Relaxed surfaces of Sc8C2N3 (C2/m)

Miller indices refer to the conventional cell with roughly a = 11.3 Å, b = 6.5 Å, c = 5.6 Å, beta = 109.2°. A slab's termination, or an adsorbate's site, needn't be the most stable one. Unless it was free, the lattice is the bulk crystal's, which may come from another functional.

A (001) slab with C2N2Sc8 beyond the crystal's formula (C4N5Sc16), relaxed in r2SCAN:
25
Lattice="6.5193 0 0 -3.2499 5.6515 0 0 0 22.784" pbc="T T F"
Sc -0.011 1.869 7.524
Sc -1.67 4.737 7.516
Sc 1.644 4.729 7.524
Sc 3.23 1.903 7.582
C -0.017 3.781 8.647
N 1.608 0.957 8.727
C 4.865 0.957 8.67
N 3.241 3.781 8.727
Sc 1.614 2.838 9.944
Sc -1.653 2.915 10.014
Sc -3.207 5.627 10.016
Sc -0.082 5.631 10.014
N -1.65 4.726 11.392
Sc 1.603 0.885 12.77
Sc 4.856 0.962 12.84
Sc -0.092 3.825 12.768
Sc 3.302 3.82 12.77
N 3.229 0.019 14.057
C 6.487 0.019 14.137
C 1.605 2.843 14.114
N 4.862 2.843 14.057
Sc 3.24 1.897 15.202
Sc -0.039 1.931 15.26
Sc -1.63 4.714 15.268
Sc 1.576 4.722 15.26

A (001) slab with NSc8 beyond the crystal's formula (C10N16Sc48), relaxed in r2SCAN:
74
Lattice="6.5193 0 0 -0.0195 11.303 0 0 0 28.1043" pbc="T T F"
Sc 6.447 1.916 7.425
Sc 1.59 10.322 7.434
Sc 3.327 1.942 7.507
Sc 1.662 4.707 7.515
Sc 4.882 4.693 7.511
Sc 0.009 7.543 7.546
Sc 3.249 7.523 7.501
Sc 4.903 10.409 7.486
C 0.033 3.744 8.696
N 1.638 6.597 8.716
C 4.894 6.6 8.673
N 0.011 9.447 8.731
C 3.237 9.462 8.665
N 4.902 0.955 8.759
N 3.263 3.759 8.755
Sc 4.902 2.814 9.937
Sc 1.623 8.5 9.924
Sc 0.068 5.643 10.002
Sc 3.22 5.642 9.999
Sc 4.897 8.542 9.984
Sc 3.37 11.248 10.044
Sc 6.413 11.244 10.027
Sc 1.654 2.977 10.067
N 1.639 4.707 11.402
N 4.89 10.385 11.378
Sc 4.936 0.899 12.798
Sc 0.089 3.83 12.781
Sc 3.239 3.838 12.802
Sc 1.669 6.544 12.787
Sc 3.342 9.469 12.766
Sc 6.487 9.481 12.785
Sc 1.66 0.96 12.87
Sc 4.907 6.61 12.88
N 3.301 0.027 14.047
C 4.914 2.844 14.047
C 1.646 8.494 14.029
N 4.919 8.5 14.047
C 0.055 0.031 14.058
N 1.668 2.847 14.058
N 0.03 5.678 14.057
C 3.303 5.683 14.075
Sc 3.308 1.914 15.235
Sc 0.042 7.568 15.224
Sc 0.033 1.975 15.306
Sc 1.607 4.708 15.338
Sc 4.981 4.696 15.32
Sc 3.28 7.634 15.317
Sc 1.711 10.34 15.303
Sc 4.861 10.347 15.323
N 0.059 3.792 16.726
N 3.31 9.47 16.702
Sc 3.295 11.2 18.037
Sc 1.579 2.929 18.061
Sc 5.055 2.933 18.077
Sc 0.053 5.635 18.12
Sc 1.729 8.536 18.106
Sc 4.881 8.535 18.102
Sc 0.067 0.06 18.167
Sc 3.326 5.677 18.181
N 0.067 1.919 19.346
N 1.686 10.418 19.35
C 1.712 4.715 19.439
N 4.938 4.73 19.373
C 0.055 7.577 19.431
N 3.311 7.581 19.388
C 4.916 10.434 19.408
Sc 1.641 0.932 20.598
Sc 0.047 3.769 20.618
Sc 4.941 6.634 20.558
Sc 1.7 6.655 20.603
Sc 0.067 9.485 20.593
Sc 3.288 9.471 20.589
Sc 5.041 0.958 20.679
Sc 3.36 3.855 20.67

A (001) slab with C4N2Sc16 beyond the crystal's formula (C12N14Sc48), relaxed in r2SCAN:
74
Lattice="6.5193 0 0 -0.0195 11.303 0 0 0 28.1043" pbc="T T F"
Sc 1.57 4.819 7.421
Sc 4.952 4.78 7.43
Sc 3.309 1.815 7.506
Sc 0.027 1.877 7.501
Sc 3.25 7.521 7.53
Sc 1.612 10.387 7.515
Sc 4.914 10.379 7.508
Sc -0.009 7.552 7.568
N 4.922 0.944 8.724
C 1.663 0.975 8.69
C 0.023 3.786 8.657
N 1.621 6.615 8.731
C 4.875 6.589 8.697
N 0.003 9.435 8.733
C 3.258 9.433 8.665
Sc 4.962 2.793 9.941
Sc 1.614 8.499 9.94
Sc 1.596 2.88 10.044
Sc 0.056 5.619 9.999
Sc 4.892 8.571 10.017
Sc 3.331 11.3 10.007
Sc 6.462 11.271 10.008
Sc 3.187 5.705 10.052
N 1.649 4.71 11.394
N 4.886 10.372 11.411
Sc 4.94 0.888 12.79
Sc 0.1 3.828 12.774
Sc 3.239 3.838 12.773
Sc 1.666 6.546 12.794
Sc 3.34 9.481 12.768
Sc 6.481 9.488 12.794
Sc 1.656 0.951 12.89
Sc 4.91 6.615 12.883
N 1.672 2.847 14.047
C 4.917 2.844 14.026
C 1.642 8.494 14.041
C 0.052 0.031 14.079
N 3.297 0.027 14.058
N 0.033 5.68 14.051
C 3.307 5.683 14.064
N 4.916 8.498 14.054
Sc 3.313 1.923 15.214
Sc 0.039 7.563 15.222
Sc 0.029 1.987 15.315
Sc 1.609 4.697 15.337
Sc 4.988 4.689 15.311
Sc 3.283 7.631 15.311
Sc 1.71 10.34 15.331
Sc 4.849 10.349 15.331
N 0.063 3.806 16.694
N 3.301 9.467 16.71
Sc 1.618 2.877 18.097
Sc 5.007 2.907 18.096
Sc 0.057 5.606 18.087
Sc 1.762 8.472 18.052
Sc 4.894 8.558 18.105
Sc 3.353 11.298 18.06
Sc 0.006 0.081 18.163
Sc 3.335 5.678 18.164
N 0.046 1.93 19.381
C 3.306 1.899 19.415
C 1.691 4.744 19.44
N 4.946 4.743 19.372
C 0.075 7.588 19.407
N 3.328 7.562 19.373
C 4.926 10.392 19.448
Sc 4.958 6.625 20.536
Sc 4.942 0.997 20.603
Sc 1.659 1.06 20.599
Sc 0.035 3.799 20.596
Sc 3.337 3.79 20.589
Sc 1.699 6.656 20.574
Sc -0.003 9.397 20.674
Sc 3.379 9.359 20.683
